Relaxed surfaces of ZnIn7Rh2Pd6 (Fd-3m)

Miller indices refer to the conventional cell with roughly a = 12.8 Å. A slab's termination, or an adsorbate's site, needn't be the most stable one. Unless it was free, the lattice is the bulk crystal's, which may come from another functional.

A (110) slab with S added as an adsorbate (28 In, 24 Pd, 8 Rh, 1 S and 4 Zn atoms), relaxed in RPBE with the first 32 atoms held:
65
Lattice="9.316 0 0 0 13.1749 0 0 0 21.3849" pbc="T T F"
In 2.29 0.009 5.844
In 7.026 0.009 5.844
In 2.368 3.285 5.844
In 6.948 3.285 5.844
In 2.396 6.541 5.77
In 6.92 6.541 5.77
In 2.262 9.927 5.77
In 7.054 9.927 5.77
Pd 0 1.607 6.141
Pd 4.658 1.686 6.141
Pd 0 4.915 6.097
Pd 0 8.183 6.071
Pd 4.658 8.285 6.071
Pd 4.658 11.553 6.097
Rh 4.658 4.857 6.192
Rh 0 11.611 6.192
Zn 0 0 8.307
In 4.658 0.054 8.307
Rh 2.329 1.647 8.307
Rh 6.987 1.647 8.307
In 0 3.24 8.307
Zn 4.658 3.294 8.307
Pd 2.387 4.9 8.307
Pd 6.929 4.9 8.307
In 4.658 6.533 8.307
In 0 6.587 8.307
Pd 2.329 8.234 8.307
Pd 6.987 8.234 8.307
In 0 9.935 8.307
In 4.658 9.881 8.307
Pd 2.271 11.569 8.307
Pd 7.045 11.569 8.307
Pd 0.034 1.618 10.518
Pd 4.693 1.705 10.51
In 2.327 0.028 10.594
In 7.038 0.044 10.585
In 2.404 3.275 10.585
In 6.984 3.277 10.591
Pd 0.052 4.879 10.557
Rh 4.695 4.897 10.578
In 7.019 6.534 10.591
In 2.366 6.563 10.608
Pd 4.687 8.225 10.564
Pd 0.033 8.274 10.608
Pd 4.668 11.534 10.597
Rh 0.016 11.576 10.592
In 7.043 9.907 10.65
In 2.302 9.904 10.818
Rh 7.037 8.124 12.705
Pd 2.428 4.93 12.825
Pd 7.076 4.912 12.831
Zn 4.838 6.536 12.821
Pd 6.987 11.644 12.827
Pd 2.404 1.716 12.88
Pd 7.093 1.72 12.891
Rh 2.654 8.007 12.868
Zn 9.045 9.876 12.928
Pd 2.491 11.818 12.959
In 0.047 0.001 13.086
In 4.739 3.371 13.141
In 0.102 3.357 13.232
In 0.099 6.721 13.188
In 4.845 9.767 13.159
In 4.778 0.124 13.265
S 1.76 9.788 14.117

A (110) slab with S added as an adsorbate (28 In, 24 Pd, 8 Rh, 1 S and 4 Zn atoms), relaxed in RPBE with the first 32 atoms held:
65
Lattice="9.316 0 0 0 13.1749 0 0 0 21.3849" pbc="T T F"
In 2.29 0.009 5.844
In 7.026 0.009 5.844
In 2.368 3.285 5.844
In 6.948 3.285 5.844
In 2.396 6.541 5.77
In 6.92 6.541 5.77
In 2.262 9.927 5.77
In 7.054 9.927 5.77
Pd 0 1.607 6.141
Pd 4.658 1.686 6.141
Pd 0 4.915 6.097
Pd 0 8.183 6.071
Pd 4.658 8.285 6.071
Pd 4.658 11.553 6.097
Rh 4.658 4.857 6.192
Rh 0 11.611 6.192
Zn 0 0 8.307
In 4.658 0.054 8.307
Rh 2.329 1.647 8.307
Rh 6.987 1.647 8.307
In 0 3.24 8.307
Zn 4.658 3.294 8.307
Pd 2.387 4.9 8.307
Pd 6.929 4.9 8.307
In 4.658 6.533 8.307
In 0 6.587 8.307
Pd 2.329 8.234 8.307
Pd 6.987 8.234 8.307
In 0 9.935 8.307
In 4.658 9.881 8.307
Pd 2.271 11.569 8.307
Pd 7.045 11.569 8.307
Pd 9.306 1.632 10.524
Pd 4.631 1.676 10.524
In 2.272 0.006 10.616
In 7.005 0.051 10.573
In 2.356 3.263 10.591
In 6.927 3.267 10.586
Pd 0.024 4.875 10.567
Rh 4.616 4.918 10.596
In 6.976 6.506 10.583
Pd 9.313 8.203 10.554
Pd 4.657 8.283 10.635
In 2.298 9.938 10.645
In 6.997 9.912 10.621
Pd 4.657 11.557 10.574
Rh 9.28 11.61 10.574
In 2.366 6.628 10.782
Zn 4.875 6.549 12.731
Rh 7.058 8.139 12.663
Pd 2.305 4.826 12.844
Pd 6.994 4.849 12.844
Zn 9.085 9.92 12.763
Pd 6.931 11.624 12.807
Pd 2.303 1.616 12.89
Pd 6.926 1.672 12.88
Rh 1.894 8.478 12.85
Pd 2.122 11.538 12.927
In 9.232 0.012 13.128
In 4.629 3.318 13.138
In 9.3 3.275 13.229
In 9.269 6.594 13.205
In 4.576 13.121 13.155
In 5.024 9.649 13.479
S 2.757 9.814 14.536

A (110) slab with S added as an adsorbate (28 In, 24 Pd, 8 Rh, 1 S and 4 Zn atoms), relaxed in RPBE with the first 32 atoms held:
65
Lattice="9.316 0 0 0 13.1749 0 0 0 21.3849" pbc="T T F"
In 2.29 0.009 5.844
In 7.026 0.009 5.844
In 2.368 3.285 5.844
In 6.948 3.285 5.844
In 2.396 6.541 5.77
In 6.92 6.541 5.77
In 2.262 9.927 5.77
In 7.054 9.927 5.77
Pd 0 1.607 6.141
Pd 4.658 1.686 6.141
Pd 0 4.915 6.097
Pd 0 8.183 6.071
Pd 4.658 8.285 6.071
Pd 4.658 11.553 6.097
Rh 4.658 4.857 6.192
Rh 0 11.611 6.192
Zn 0 0 8.307
In 4.658 0.054 8.307
Rh 2.329 1.647 8.307
Rh 6.987 1.647 8.307
In 0 3.24 8.307
Zn 4.658 3.294 8.307
Pd 2.387 4.9 8.307
Pd 6.929 4.9 8.307
In 4.658 6.533 8.307
In 0 6.587 8.307
Pd 2.329 8.234 8.307
Pd 6.987 8.234 8.307
In 0 9.935 8.307
In 4.658 9.881 8.307
Pd 2.271 11.569 8.307
Pd 7.045 11.569 8.307
Pd 0.044 1.626 10.534
Pd 4.701 1.674 10.528
In 2.329 0.025 10.59
In 7.072 0.033 10.585
In 2.406 3.255 10.596
In 6.996 3.266 10.592
Pd 0.082 4.922 10.593
Rh 4.692 4.874 10.58
In 6.999 6.531 10.589
Pd 0.036 8.219 10.606
Pd 4.691 8.252 10.553
In 7.057 9.908 10.646
Rh 0.047 11.533 10.647
Pd 4.7 11.573 10.567
In 2.403 6.574 10.669
In 2.329 9.9 10.704
Rh 6.99 8.146 12.682
Pd 2.343 4.877 12.825
Pd 7.017 4.885 12.84
Zn 4.815 6.583 12.763
Rh 2.757 8.235 12.814
Pd 2.53 11.648 12.833
Pd 7.09 11.631 12.839
Pd 2.416 1.634 12.895
Pd 7.089 1.668 12.877
Zn 9.202 9.895 12.855
In 4.708 3.335 13.111
In 0.118 13.13 13.113
In 4.78 0.044 13.234
In 0.07 3.269 13.247
In 9.267 6.59 13.176
In 4.877 9.864 13.187
S 1.107 8.579 14.404

A (110) slab (28 In, 24 Pd, 8 Rh and 4 Zn atoms), relaxed in RPBE with the first 32 atoms held:
64
Lattice="9.316 0 0 0 13.1749 0 0 0 21.3849" pbc="T T F"
In 2.29 0.009 5.844
In 7.026 0.009 5.844
In 2.368 3.285 5.844
In 6.948 3.285 5.844
In 2.396 6.541 5.77
In 6.92 6.541 5.77
In 2.262 9.927 5.77
In 7.054 9.927 5.77
Pd 0 1.607 6.141
Pd 4.658 1.686 6.141
Pd 0 4.915 6.097
Pd 0 8.183 6.071
Pd 4.658 8.285 6.071
Pd 4.658 11.553 6.097
Rh 4.658 4.857 6.192
Rh 0 11.611 6.192
Zn 0 0 8.307
In 4.658 0.054 8.307
Rh 2.329 1.647 8.307
Rh 6.987 1.647 8.307
In 0 3.24 8.307
Zn 4.658 3.294 8.307
Pd 2.387 4.9 8.307
Pd 6.929 4.9 8.307
In 4.658 6.533 8.307
In 0 6.587 8.307
Pd 2.329 8.234 8.307
Pd 6.987 8.234 8.307
In 0 9.935 8.307
In 4.658 9.881 8.307
Pd 2.271 11.569 8.307
Pd 7.045 11.569 8.307
Pd 0.007 1.614 10.525
Pd 4.666 1.68 10.526
In 2.298 0.024 10.607
In 7.033 0.021 10.609
In 2.374 3.273 10.609
In 6.957 3.273 10.609
Pd 0.008 4.891 10.56
Rh 4.667 4.898 10.58
In 2.357 6.555 10.638
In 6.976 6.559 10.64
Pd 0.011 8.236 10.566
Pd 4.667 8.233 10.567
In 2.319 9.912 10.643
In 7.013 9.914 10.639
Rh 0.01 11.569 10.584
Pd 4.665 11.58 10.557
Rh 2.355 8.226 12.732
Rh 7.008 8.24 12.733
Pd 6.998 4.941 12.849
Zn 4.67 6.64 12.794
Zn 0.009 9.829 12.791
Pd 2.344 11.541 12.848
Pd 2.347 1.646 12.89
Pd 7.006 1.649 12.889
Pd 2.343 4.939 12.853
Pd 7.003 11.53 12.853
In 4.671 3.353 13.111
In 0.013 13.118 13.112
In 0.016 3.327 13.199
In 0.017 6.723 13.211
In 4.675 9.748 13.213
In 4.676 13.146 13.194
